Relaxed surfaces of Lu3RhS6 (Fdd2)

Miller indices refer to the conventional cell with roughly a = 10.6 Å, b = 7.6 Å, c = 22.0 Å. A slab's termination, or an adsorbate's site, needn't be the most stable one. Unless it was free, the lattice is the bulk crystal's, which may come from another functional.

A (100) slab (12 Lu, 4 Rh and 24 S atoms), relaxed in r2SCAN+rVV10:
40
Lattice="7.6044 0 0 -3.8022 10.9092 0 0 0 23.5739" pbc="T T F"
S 5.497 1.622 7.206
S 2.17 5.617 7.758
S 5.491 5.634 7.813
S 1.967 1.736 7.946
Lu 3.857 3.588 7.859
S 2.063 9.017 7.906
S -2.089 9.104 7.858
Lu 7.478 0.119 8.041
Lu 0.077 10.664 7.982
Rh 3.797 7.292 8.094
Lu 5.736 5.296 10.348
Lu 1.894 5.456 10.314
Rh 1.911 1.798 10.45
S 0.095 3.523 10.415
S 3.728 3.523 10.44
S 3.847 7.215 10.383
S 3.657 0.152 10.525
Lu -1.89 9.042 10.509
S 0.157 0.17 10.569
S -0.021 7.233 10.702
S 1.88 1.778 12.872
S -1.744 5.624 13.005
S 1.756 5.606 13.049
Lu 0.011 3.587 13.065
Rh 0.01 7.253 13.124
S 1.827 8.978 13.134
S 5.748 1.761 13.191
S -1.806 8.978 13.159
Lu 3.835 10.751 13.226
Lu 3.795 0.001 13.26
Rh 5.699 1.837 15.48
Lu 5.577 5.574 15.533
Lu 1.978 5.21 15.592
S 0.066 7.191 15.628
S -0.188 3.65 15.715
S 3.964 3.562 15.668
Lu 1.956 9.042 15.715
S 4.071 0.163 15.816
S 7.392 0.179 15.761
S 3.596 7.077 16.368

A (100) slab with H added as an adsorbate (1 H, 12 Lu, 4 Rh and 24 S atoms, net moment 1 μB), relaxed in r2SCAN+rVV10 with the first 20 atoms held:
41
Lattice="7.6044 0 0 -3.8022 10.9092 0 0 0 23.5739" pbc="T T F"
S 5.497 1.622 5.956
S 2.17 5.617 6.508
Lu 3.857 3.588 6.609
S 5.491 5.634 6.563
S -2.089 9.104 6.608
S 1.967 1.736 6.696
S 2.063 9.017 6.656
Lu 0.077 10.664 6.732
Lu 7.478 0.119 6.791
Rh 3.797 7.292 6.844
Lu 5.736 5.296 9.098
Lu 1.894 5.456 9.064
S 3.847 7.215 9.133
Rh 1.911 1.798 9.2
S 0.095 3.523 9.165
S 3.728 3.523 9.19
S 0.157 0.17 9.319
S 3.657 0.152 9.275
Lu -1.89 9.042 9.259
S -0.021 7.233 9.452
S 1.873 1.807 11.647
S 5.75 1.769 11.735
Lu -0.051 3.566 11.825
S -1.76 5.645 11.765
S 1.723 5.603 11.807
Lu 3.832 0.077 11.926
Rh -0.005 7.268 11.882
S -1.788 9.042 11.914
S 1.809 8.992 11.923
Lu 3.799 10.809 11.996
Rh 5.668 1.903 14.241
Lu 1.944 5.183 14.335
Lu 5.574 5.521 14.29
S 3.92 3.56 14.428
S 0.04 7.194 14.394
S -0.189 3.635 14.504
Lu 2.016 8.915 14.477
S 7.322 0.14 14.558
S 4.135 0.176 14.634
H 2.893 0.543 15.026
S 3.598 7.033 15.164

A (100) slab with H added as an adsorbate (1 H, 12 Lu, 4 Rh and 24 S atoms, net moment 1 μB), relaxed in r2SCAN+rVV10 with the first 20 atoms held:
41
Lattice="7.6044 0 0 -3.8022 10.9092 0 0 0 23.5739" pbc="T T F"
S 5.497 1.622 5.956
S 2.17 5.617 6.508
Lu 3.857 3.588 6.609
S 5.491 5.634 6.563
S -2.089 9.104 6.608
S 1.967 1.736 6.696
S 2.063 9.017 6.656
Lu 0.077 10.664 6.732
Lu 7.478 0.119 6.791
Rh 3.797 7.292 6.844
Lu 5.736 5.296 9.098
Lu 1.894 5.456 9.064
S 3.847 7.215 9.133
Rh 1.911 1.798 9.2
S 0.095 3.523 9.165
S 3.728 3.523 9.19
S 0.157 0.17 9.319
S 3.657 0.152 9.275
Lu -1.89 9.042 9.259
S -0.021 7.233 9.452
S 1.873 1.791 11.635
S 5.731 1.747 11.705
Lu -0.069 3.525 11.816
S -1.79 5.624 11.752
S 1.718 5.579 11.791
Rh -0.02 7.259 11.89
S -1.799 9.003 11.913
S 1.811 8.964 11.943
Lu 3.79 10.798 11.974
Lu 3.826 0.045 12.074
Rh 5.749 1.735 14.204
Lu 1.784 5.307 14.298
Lu 5.587 5.671 14.255
S 3.943 3.463 14.429
S 0.013 7.261 14.402
S 7.483 0.13 14.537
S -0.247 3.674 14.504
Lu 2.011 9.092 14.523
S 4.095 0.091 14.656
S 3.532 6.967 15.222
H 3.869 3.471 15.777

A (100) slab with H added as an adsorbate (1 H, 12 Lu, 4 Rh and 24 S atoms, net moment 0.9 μB), relaxed in r2SCAN+rVV10 with the first 20 atoms held:
41
Lattice="7.6044 0 0 -3.8022 10.9092 0 0 0 23.5739" pbc="T T F"
S 5.497 1.622 5.956
S 2.17 5.617 6.508
Lu 3.857 3.588 6.609
S 5.491 5.634 6.563
S -2.089 9.104 6.608
S 1.967 1.736 6.696
S 2.063 9.017 6.656
Lu 0.077 10.664 6.732
Lu 7.478 0.119 6.791
Rh 3.797 7.292 6.844
Lu 5.736 5.296 9.098
Lu 1.894 5.456 9.064
S 3.847 7.215 9.133
Rh 1.911 1.798 9.2
S 0.095 3.523 9.165
S 3.728 3.523 9.19
S 0.157 0.17 9.319
S 3.657 0.152 9.275
Lu -1.89 9.042 9.259
S -0.021 7.233 9.452
S 1.866 1.796 11.629
S 5.752 1.739 11.773
Lu -0.058 3.549 11.816
S -1.762 5.635 11.76
S 1.717 5.585 11.808
Rh -0.005 7.254 11.887
S -1.796 9.017 11.912
S 1.812 8.984 11.916
Lu 3.822 0.068 12.013
Lu 3.803 10.788 11.981
Lu 1.947 5.166 14.347
Lu 5.555 5.536 14.289
Rh 5.663 1.738 14.374
S 3.943 3.524 14.44
S 0.04 7.165 14.378
S -0.212 3.617 14.492
Lu 1.939 8.993 14.492
S 4.031 0.092 14.623
S 7.374 0.125 14.578
S 3.571 7.038 15.118
H 5.622 1.724 15.908
